Relaxed point defects in Mg2GeO4 (Fd-3m)

Each is one defect in a periodic cell, named by the atoms that it adds and removes. Nearby atoms may have rearranged, and its site needn't be the most stable one. Unless it was free, the lattice is the bulk crystal's, which may come from another functional.

One interstitial Fe atom (FeGe12Mg24O48, charge +3, atomic moments summing to 4.8 μB), loosely relaxed in r2SCAN:
85
Lattice="8.248 -4.124 4.124 8.248 4.124 -4.124 4.124 8.248 4.124" pbc="T T T"
O 6.223 2.105 -2.092
Mg 12.432 2.04 -2.018
O 8.258 4.2 -1.985
Mg 10.308 4.247 -2.014
O 10.259 6.241 -1.993
Ge 7.217 3.113 -1.014
Ge 11.352 7.241 -1.01
O 10.412 3.989 -0.077
Mg 16.394 0.138 0.04
Mg 10.34 1.978 -0.015
O 12.368 2.042 -0.011
O 4.107 2.056 -0.009
O 8.277 2.055 -0.017
Mg 4.114 4.104 -0.005
O 6.176 4.138 0.02
Mg 12.43 4.084 -0.02
O 14.416 4.118 0.012
Mg 14.43 6.128 -0.012
O 10.362 8.309 0.027
O 12.53 10.282 0.008
Mg 8.236 -0.054 0.06
O 1.905 0.18 0.143
O 12.34 6.174 0.052
O 8.243 6.152 0.275
Ge 5.121 0.983 0.994
Ge 13.394 1.023 1.042
Ge 9.365 4.857 0.962
Ge 13.33 9.041 1.111
O 8.376 8.339 1.923
O 14.441 10.268 1.895
O 4.089 -0.056 2.038
O 10.281 2.07 2.037
Mg 16.471 2.117 2.019
Mg 6.14 4.007 2.023
O 12.333 4.121 2.046
O 14.433 6.185 2.046
O 16.494 8.268 2.033
O 10.323 -2.062 2.074
Mg 12.365 -2.035 2.063
O 8.254 -0.015 2.051
Mg 10.31 -0.01 2.057
O 12.358 0.003 2.077
O 6.167 1.998 2.051
Mg 8.225 1.985 2.064
O 14.438 2.071 2.066
O 4.141 4.141 2.064
O 8.223 4.068 2.071
Mg 14.423 4.122 2.066
O 16.481 4.126 2.07
O 10.052 6.137 2.086
Mg 12.41 6.112 2.115
O 6.316 6.161 2.09
Mg 10.366 8.37 2.067
Ge 8.107 6.649 2.187
O 12.308 8.116 2.156
Ge 7.205 -1.016 3.09
Ge 11.328 3.063 3.095
Ge 15.469 7.222 3.079
Mg 16.531 4.27 4.028
O 8.205 6.159 3.977
Fe 6.279 6.709 4
O 8.236 -2.006 4.138
Mg 10.29 -1.995 4.133
O 10.324 0.014 4.117
O 8.229 2.029 4.11
O 12.366 2.042 4.131
Mg 14.357 2.045 4.061
O 6.183 4.083 4.105
O 10.3 4.114 4.128
O 14.475 4.079 4.134
O 12.386 6.128 4.139
O 16.515 6.24 4.126
Mg 18.547 6.233 4.118
O 10.295 8.187 4.091
O 14.407 8.246 4.092
O 18.558 8.25 4.121
Mg 8.277 4.018 4.155
Mg 10.383 6.145 4.201
Ge 9.28 1.023 5.15
Ge 13.44 5.109 5.197
Mg 12.306 2.044 6.132
O 10.3 2.065 6.202
Mg 10.316 4.11 6.19
O 12.392 4.068 6.233
O 10.31 6.165 6.188
